Relaxed structures from a DFT study of Al(C2H5)Cl2 adsorbed on Al/Sc-terminated Al3Sc(111)

They can include metastable forms and reference structures, such as a clean host or a free molecule. Learned potentials proposed many of the starting structures, and made any amorphous part.

A slab (Al49C2Cl2H5Sc16), relaxed in rev-vdW-DF2 with the first 32 atoms held:
74
Lattice="11.5808 0 0 -5.7904 10.0292 0 0 0 25" pbc="T T F"
Sc 0 0 6
Al 2.895 0 6
Sc 5.79 0 6
Al 8.686 0 6
Al -1.448 2.507 6
Al 1.448 2.507 6
Al 4.343 2.507 6
Al 7.238 2.507 6
Sc -2.895 5.015 6
Al 0 5.015 6
Sc 2.895 5.015 6
Al 5.79 5.015 6
Al -4.343 7.522 6
Al -1.448 7.522 6
Al 1.448 7.522 6
Al 4.343 7.522 6
Al 1.448 0.836 8.364
Al 4.343 0.836 8.364
Al 7.238 0.836 8.364
Al 10.133 0.836 8.364
Sc 0 3.343 8.364
Al 2.895 3.343 8.364
Sc 5.79 3.343 8.364
Al 8.686 3.343 8.364
Al -1.448 5.85 8.364
Al 1.448 5.85 8.364
Al 4.343 5.85 8.364
Al 7.238 5.85 8.364
Sc -2.895 8.358 8.364
Al 0 8.358 8.364
Sc 2.895 8.358 8.364
Al 5.79 8.358 8.364
Sc 2.878 1.661 10.71
Al 5.798 1.688 10.748
Sc 8.673 1.676 10.7
Al 1.454 4.209 10.741
Sc 0.008 6.695 10.716
Sc 5.795 6.691 10.708
Al -1.443 9.18 10.737
Al -0.025 1.684 10.765
Al -1.419 4.168 10.767
Al 4.347 4.179 10.812
Al 7.197 4.166 10.777
Al -2.891 6.741 10.778
Al 2.909 6.704 10.818
Al -4.341 9.18 10.771
Al 1.488 9.178 10.778
Al 4.332 9.191 10.82
Al 1.39 2.621 13.005
Sc 5.815 0.008 13.088
Al 4.378 2.505 13.122
Sc -2.901 5.031 13.054
Al -2.799 9.945 13.063
Sc 0.068 0.06 13.207
Al 7.232 2.533 13.239
Al -1.469 2.558 13.187
Al -0.053 4.991 13.19
Al 5.815 5.013 13.229
Al -4.31 7.548 13.246
Al 1.484 7.587 13.225
Al 8.71 0.01 13.261
Sc 2.891 5.004 13.294
Al -1.429 7.522 13.283
Al 4.362 7.563 13.258
Al 3.166 2.685 15.442
Cl 1.271 1.219 15.478
H 5.693 0.744 15.715
Cl 2.554 4.804 15.92
H -1.519 9.867 16.315
C 4.993 0.63 16.571
C 4.304 1.962 16.887
H 5.055 2.737 17.122
H 5.602 0.263 17.413
H 3.673 1.858 17.788

A slab (Al49C2Cl2H5Sc16), relaxed in rev-vdW-DF2 with the first 32 atoms held:
74
Lattice="11.5808 0 0 -5.7904 10.0292 0 0 0 25" pbc="T T F"
Sc 0 0 6
Al 2.895 0 6
Sc 5.79 0 6
Al 8.686 0 6
Al -1.448 2.507 6
Al 1.448 2.507 6
Al 4.343 2.507 6
Al 7.238 2.507 6
Sc -2.895 5.015 6
Al 0 5.015 6
Sc 2.895 5.015 6
Al 5.79 5.015 6
Al -4.343 7.522 6
Al -1.448 7.522 6
Al 1.448 7.522 6
Al 4.343 7.522 6
Al 1.448 0.836 8.364
Al 4.343 0.836 8.364
Al 7.238 0.836 8.364
Al 10.133 0.836 8.364
Sc 0 3.343 8.364
Al 2.895 3.343 8.364
Sc 5.79 3.343 8.364
Al 8.686 3.343 8.364
Al -1.448 5.85 8.364
Al 1.448 5.85 8.364
Al 4.343 5.85 8.364
Al 7.238 5.85 8.364
Sc -2.895 8.358 8.364
Al 0 8.358 8.364
Sc 2.895 8.358 8.364
Al 5.79 8.358 8.364
Sc 2.878 1.661 10.711
Al 5.798 1.689 10.749
Sc 8.673 1.676 10.7
Al 1.453 4.209 10.741
Sc 0.008 6.695 10.716
Sc 5.795 6.69 10.708
Al -1.444 9.18 10.737
Al -0.025 1.684 10.766
Al -1.42 4.169 10.767
Al 4.346 4.178 10.812
Al 7.196 4.166 10.777
Al -2.892 6.741 10.778
Al 2.909 6.704 10.818
Al -4.342 9.181 10.771
Al 1.488 9.178 10.778
Al 4.332 9.191 10.82
Al 1.389 2.622 13.004
Sc 5.814 0.008 13.086
Al 4.376 2.504 13.127
Sc -2.903 5.031 13.054
Al -2.799 9.945 13.065
Sc 0.067 0.06 13.208
Al 7.231 2.532 13.24
Al -1.471 2.558 13.186
Al -0.055 4.991 13.189
Al 5.814 5.013 13.23
Al -4.311 7.548 13.246
Al 1.484 7.588 13.224
Al 8.709 0.01 13.261
Sc 2.889 5.004 13.294
Al -1.43 7.522 13.284
Al 4.361 7.563 13.258
Al 3.15 2.692 15.444
Cl 1.261 1.219 15.478
H 5.655 0.733 15.736
Cl 2.546 4.814 15.918
H -1.557 9.875 16.355
C 4.96 0.636 16.597
C 4.282 1.976 16.897
H 5.037 2.75 17.122
H 5.57 0.276 17.441
H 3.65 1.89 17.799

A slab (Al49C2Cl2H5Sc16), relaxed in rev-vdW-DF2 with the first 32 atoms held:
74
Lattice="11.5808 0 0 -5.7904 10.0292 0 0 0 25" pbc="T T F"
Sc 0 0 6
Al 2.895 0 6
Sc 5.79 0 6
Al 8.686 0 6
Al -1.448 2.507 6
Al 1.448 2.507 6
Al 4.343 2.507 6
Al 7.238 2.507 6
Sc -2.895 5.015 6
Al 0 5.015 6
Sc 2.895 5.015 6
Al 5.79 5.015 6
Al -4.343 7.522 6
Al -1.448 7.522 6
Al 1.448 7.522 6
Al 4.343 7.522 6
Al 1.448 0.836 8.364
Al 4.343 0.836 8.364
Al 7.238 0.836 8.364
Al 10.133 0.836 8.364
Sc 0 3.343 8.364
Al 2.895 3.343 8.364
Sc 5.79 3.343 8.364
Al 8.686 3.343 8.364
Al -1.448 5.85 8.364
Al 1.448 5.85 8.364
Al 4.343 5.85 8.364
Al 7.238 5.85 8.364
Sc -2.895 8.358 8.364
Al 0 8.358 8.364
Sc 2.895 8.358 8.364
Al 5.79 8.358 8.364
Sc 2.893 1.662 10.715
Sc 8.658 1.668 10.692
Al -1.441 4.162 10.746
Al 1.439 4.197 10.75
Sc 0.003 6.689 10.715
Sc 5.796 6.684 10.717
Al -0.032 1.673 10.758
Al 5.784 1.707 10.768
Al 4.349 4.18 10.795
Al 7.192 4.165 10.775
Al -2.893 6.728 10.779
Al 2.908 6.708 10.81
Al -4.342 9.181 10.785
Al -1.464 9.169 10.753
Al 1.485 9.167 10.77
Al 4.33 9.183 10.82
Al 1.436 2.571 12.943
Al 10.094 2.549 13.107
Sc 8.679 5.02 13.078
Al -2.809 9.947 13.132
Sc 0.029 10.014 13.055
Al 4.407 2.473 13.19
Al -0.045 5.023 13.152
Al 5.806 4.985 13.228
Al 1.485 7.558 13.232
Al 2.908 10.018 13.242
Sc 0.042 0.068 13.253
Al 7.22 2.517 13.258
Sc 2.877 4.982 13.272
Al -4.318 7.543 13.262
Al -1.444 7.521 13.273
Al 4.347 7.549 13.258
Al 0.834 3.707 15.386
Cl 0.88 1.332 15.586
H -2.168 4.961 15.682
Cl 2.892 4.506 15.887
H 9.314 3.285 16.289
C -1.906 4.297 16.533
C -0.401 4.332 16.8
H -0.079 5.363 17.034
H -2.49 4.66 17.394
H -0.162 3.725 17.693

A slab (Al49C2Cl2H5Sc16), relaxed in rev-vdW-DF2 with the first 32 atoms held:
74
Lattice="11.5808 0 0 -5.7904 10.0292 0 0 0 25" pbc="T T F"
Sc 0 0 6
Al 2.895 0 6
Sc 5.79 0 6
Al 8.686 0 6
Al -1.448 2.507 6
Al 1.448 2.507 6
Al 4.343 2.507 6
Al 7.238 2.507 6
Sc -2.895 5.015 6
Al 0 5.015 6
Sc 2.895 5.015 6
Al 5.79 5.015 6
Al -4.343 7.522 6
Al -1.448 7.522 6
Al 1.448 7.522 6
Al 4.343 7.522 6
Al 1.448 0.836 8.364
Al 4.343 0.836 8.364
Al 7.238 0.836 8.364
Al 10.133 0.836 8.364
Sc 0 3.343 8.364
Al 2.895 3.343 8.364
Sc 5.79 3.343 8.364
Al 8.686 3.343 8.364
Al -1.448 5.85 8.364
Al 1.448 5.85 8.364
Al 4.343 5.85 8.364
Al 7.238 5.85 8.364
Sc -2.895 8.358 8.364
Al 0 8.358 8.364
Sc 2.895 8.358 8.364
Al 5.79 8.358 8.364
Al 0.02 1.651 10.738
Sc 2.892 1.662 10.713
Al 5.773 1.68 10.741
Sc 8.681 1.693 10.713
Sc 0.004 6.697 10.7
Sc 5.786 6.683 10.707
Al 1.453 9.182 10.749
Al -1.435 4.197 10.763
Al 1.414 4.158 10.77
Al 4.379 4.153 10.769
Al 7.216 4.184 10.776
Al -2.899 6.7 10.821
Al 2.899 6.729 10.773
Al -4.341 9.176 10.813
Al -1.493 9.167 10.784
Al 4.333 9.191 10.816
Al -1.319 2.503 13.011
Sc 2.911 5.013 13.05
Al 7.116 2.463 13.073
Sc -0.008 10.009 13.085
Al 2.867 10.006 13.129
Al 1.457 2.559 13.199
Sc 8.703 4.93 13.209
Al 0.045 5.009 13.181
Al 5.781 4.977 13.241
Al -4.314 7.495 13.25
Al 1.478 7.529 13.233
Al 4.329 7.487 13.235
Al -2.871 9.972 13.227
Sc 11.572 0.01 13.295
Al 4.338 2.506 13.268
Al -1.452 7.497 13.275
Al 9.441 0.934 15.444
Cl 9.153 3.318 15.468
H 0.704 9.77 15.73
Cl -0.003 0.388 15.924
H 6.424 1.428 16.318
C 6.746 0.409 16.582
C 8.244 0.338 16.899
H 2.746 9.332 17.146
H 6.122 0.073 17.426
H 8.473 0.946 17.792

A slab (Al49C2Cl2H5Sc16), relaxed in rev-vdW-DF2 with the first 32 atoms held:
74
Lattice="11.5808 0 0 -5.7904 10.0292 0 0 0 25" pbc="T T F"
Sc 0 0 6
Al 2.895 0 6
Sc 5.79 0 6
Al 8.686 0 6
Al -1.448 2.507 6
Al 1.448 2.507 6
Al 4.343 2.507 6
Al 7.238 2.507 6
Sc -2.895 5.015 6
Al 0 5.015 6
Sc 2.895 5.015 6
Al 5.79 5.015 6
Al -4.343 7.522 6
Al -1.448 7.522 6
Al 1.448 7.522 6
Al 4.343 7.522 6
Al 1.448 0.836 8.364
Al 4.343 0.836 8.364
Al 7.238 0.836 8.364
Al 10.133 0.836 8.364
Sc 0 3.343 8.364
Al 2.895 3.343 8.364
Sc 5.79 3.343 8.364
Al 8.686 3.343 8.364
Al -1.448 5.85 8.364
Al 1.448 5.85 8.364
Al 4.343 5.85 8.364
Al 7.238 5.85 8.364
Sc -2.895 8.358 8.364
Al 0 8.358 8.364
Sc 2.895 8.358 8.364
Al 5.79 8.358 8.364
Sc 2.887 1.678 10.718
Sc 0.004 6.698 10.725
Al 2.913 6.708 10.748
Sc 5.795 6.68 10.702
Al 4.333 9.178 10.742
Al -0.003 1.709 10.759
Al 5.787 1.686 10.794
Sc 8.687 1.668 10.751
Al -1.421 4.168 10.765
Al 1.42 4.172 10.769
Al 4.367 4.161 10.769
Al 7.202 4.156 10.775
Al -2.894 6.723 10.767
Al -4.315 9.179 10.757
Al -1.473 9.193 10.777
Al 1.454 9.194 10.784
Sc -0.006 0.01 13.049
Sc 2.886 5.033 13.076
Sc 8.677 5.019 13.06
Al 1.455 7.54 13.134
Sc 5.765 0 13.215
Al -1.404 2.559 13.218
Al 4.34 2.578 13.203
Al 7.204 2.558 13.223
Al -0.015 5.002 13.227
Al 5.774 5.004 13.246
Al -4.34 7.544 13.242
Al -1.514 7.506 13.199
Al 4.341 7.53 13.167
Al -2.952 9.996 13.188
Al 1.436 2.525 13.275
Al 2.907 10.028 13.258
H 2.222 5.476 15.65
Al 1.497 8.627 15.574
Cl 5.609 0.067 15.835
Cl 3.293 9.943 15.922
C 2.445 5.995 16.607
H 3.483 6.359 16.553
H 0.41 6.727 16.862
C 1.44 7.124 16.854
H 2.404 5.219 17.388
H 1.609 7.566 17.852
